Relaxed structures: Fm-3m YH2(111) on Fm-3m ZrO2(111)

1 cell of YH2(111) on 1 of ZrO2(111), with [01-1] along [10-1]; the film is strained by −2.1% and −2.1% in the plane and +0.9% along its normal. The learned potential PET-MAD placed the film on the substrate, for up to three pairs of terminations. DFT then relaxed up to 6 Å on each side of the interface, with the rest of the substrate held and the rest of the film rigid, and the same atoms of each slab alone.

The strained slab of Fm-3m YH2(111) alone (8 H and 4 Y atoms), relaxed in r2SCAN+rVV10:
12
Lattice="3.5926 0 0 -1.7963 3.1113 0 0 0 24" pbc="T T F"
H 0.016 0.001 6.582
Y 1.814 1.038 7.562
H 0.017 2.076 8.218
H 1.813 1.04 9.717
Y 0.018 2.077 10.495
H 0.02 0.002 11.286
H 0.012 2.082 12.732
Y 0.013 0.007 13.504
H 1.808 1.044 14.308
H 0.012 0.004 15.783
Y 1.811 1.045 16.499
H 0.009 2.086 17.458
